Relaxed surfaces of EuLi2Te2 (P-3m1)

Miller indices refer to the conventional cell with roughly a = 4.6 Å, c = 7.5 Å. A slab's termination, or an adsorbate's site, needn't be the most stable one. Unless it was free, the lattice is the bulk crystal's, which may come from another functional.

A (0001) slab (2 Eu, 4 Li and 4 Te atoms, net moment 14 μB), relaxed in r2SCAN+rVV10:
10
Lattice="4.5916 0 0 -2.2958 3.9765 0 0 0 28.6886" pbc="T T F"
Li 2.296 1.325 7.898
Te 0 2.651 8.602
Eu 0 0 10.561
Te 2.296 1.325 12.481
Li 0 2.651 13.4
Li 2.296 1.325 15.288
Te 0 2.651 16.207
Eu 0 0 18.128
Te 2.296 1.325 20.087
Li 0 2.651 20.79

A (10-11) slab (4 Eu, 8 Li and 8 Te atoms, net moment 28 μB), relaxed in r2SCAN+rVV10:
20
Lattice="4.5916 0 0 2.2958 8.5397 0 0 0 28.0685" pbc="T T F"
Li 2.296 1.84 8.007
Te 4.592 0.43 8.415
Eu 4.592 6.702 8.857
Te 2.296 4.399 8.993
Li 4.592 2.954 9.765
Li 4.592 0.068 11.209
Te 4.592 7.16 12.012
Eu 2.296 4.824 12.259
Te 4.592 2.524 12.559
Li 2.296 1.105 13.293
Li 4.592 6.716 14.776
Te 2.296 5.297 15.509
Eu 4.592 2.997 15.809
Te 2.296 0.662 16.056
Li 2.296 7.754 16.859
Li 2.296 4.867 18.304
Te 4.592 3.422 19.076
Eu 2.296 1.119 19.211
Te 2.296 7.392 19.653
Li 4.592 5.982 20.062

A (10-12) slab (4 Eu, 8 Li and 8 Te atoms, net moment 28 μB), relaxed in r2SCAN+rVV10:
20
Lattice="4.5916 0 0 0 10.9711 0 0 0 24.6316" pbc="T T F"
Te 2.296 2.961 7.749
Li 0 1.551 8.076
Eu 0 5.157 8.307
Te 2.296 7.459 8.612
Li 0 8.844 8.716
Te 0 0.028 10.427
Li 2.296 9.394 10.679
Eu 2.296 2.329 10.944
Li 2.296 6.21 11.137
Te 0 4.603 11.466
Te 2.296 8.132 13.166
Li 0 6.525 13.494
Eu 0 10.406 13.688
Li 0 3.341 13.952
Te 2.296 1.736 14.204
Li 2.296 3.891 15.916
Te 0 5.276 16.02
Eu 2.296 7.578 16.325
Li 2.296 0.213 16.556
Te 0 9.774 16.883

A (10-13) slab (5 Eu, 10 Li and 10 Te atoms, net moment 35 μB), relaxed in r2SCAN+rVV10:
25
Lattice="4.5916 0 0 2.2958 14.1218 0 0 0 25.9256" pbc="T T F"
Te 2.296 1.897 7.828
Li 4.592 0.406 7.867
Eu 4.592 3.94 8.794
Te 2.296 6.157 9.529
Li 4.592 7.484 9.906
Te 2.296 12.652 9.921
Li 4.592 11.209 9.99
Eu 2.296 0.691 10.844
Te 4.592 2.82 11.8
Li 2.296 4.454 11.776
Li 2.296 7.665 11.931
Te 4.592 9.301 11.982
Eu 2.296 11.448 12.963
Te 4.592 13.595 13.943
Li 4.592 1.109 13.994
Li 4.592 4.32 14.149
Te 2.296 5.954 14.126
Eu 4.592 8.083 15.082
Li 4.592 11.687 15.936
Li 2.296 1.291 16.02
Te 2.296 10.244 16.005
Te 4.592 2.617 16.396
Eu 2.296 4.834 17.132
Te 4.592 6.878 18.098
Li 2.296 8.369 18.059

A (21-33) slab (8 Eu, 16 Li and 16 Te atoms, net moment 56 μB), relaxed in r2SCAN+rVV10:
40
Lattice="8.8429 0 0 -1.1921 12.0897 0 0 0 25.9718" pbc="T T F"
Te -0.854 11.458 7.595
Li 1.168 1.922 7.827
Eu 6.644 0.873 8.546
Te 8.112 3.593 8.985
Te 3.686 2.153 9.114
Li 1.204 11.823 9.212
Li 0.012 6.172 9.28
Eu 5.278 4.905 9.887
Li 7.612 10.311 10.042
Li 1.688 3.69 10.415
Te 6.863 7.659 10.369
Te 2.459 6.38 10.519
Eu 4.124 9.035 11.235
Te 5.692 11.885 11.537
Li 7.711 2.565 11.603
Te 1.259 10.576 11.657
Li 0.421 7.89 11.758
Eu 4.085 1.278 12.287
Te 5.711 4.05 12.938
Li 0.444 0.018 12.965
Te 1.246 2.74 13.034
Li 6.513 6.772 13.006
Eu 2.872 5.512 13.685
Li 5.344 10.989 14.214
Te 4.506 8.303 14.314
Li 8.089 4.225 14.369
Te 0.073 6.995 14.435
Eu 1.641 9.845 14.737
Te 4.498 0.409 15.453
Li 5.269 3.099 15.557
Te -1.098 11.22 15.603
Li 6.996 8.569 15.93
Eu 1.679 1.884 16.084
Li 6.945 0.617 16.692
Li 4.561 7.056 16.76
Te 3.271 4.637 16.858
Te 7.688 3.197 16.987
Eu 0.313 5.917 17.426
Li 5.789 4.868 18.144
Te 6.619 7.422 18.377

A (11-20) slab (5 Eu, 10 Li and 10 Te atoms, net moment 35 μB), relaxed in r2SCAN+rVV10:
25
Lattice="7.5574 0 0 0 7.953 0 0 0 24.6433" pbc="T T F"
Te 5.652 1.401 7.687
Te 1.905 6.552 7.687
Li 2.947 1.128 7.93
Eu 0 3.976 7.909
Li 4.61 6.825 7.93
Eu 0 0 9.941
Te 1.933 2.645 10.027
Li 4.761 2.616 9.995
Li 2.797 5.337 9.995
Te 5.624 5.308 10.027
Li 2.86 1.289 12.322
Te 5.659 1.324 12.322
Eu 0 3.976 12.322
Te 1.898 6.629 12.322
Li 4.697 6.664 12.322
Te 1.933 2.645 14.616
Li 4.761 2.616 14.648
Li 2.797 5.337 14.648
Te 5.624 5.308 14.616
Eu 0 0 14.703
Li 2.947 1.128 16.713
Eu 0 3.976 16.734
Li 4.61 6.825 16.713
Te 5.652 1.401 16.957
Te 1.905 6.552 16.957
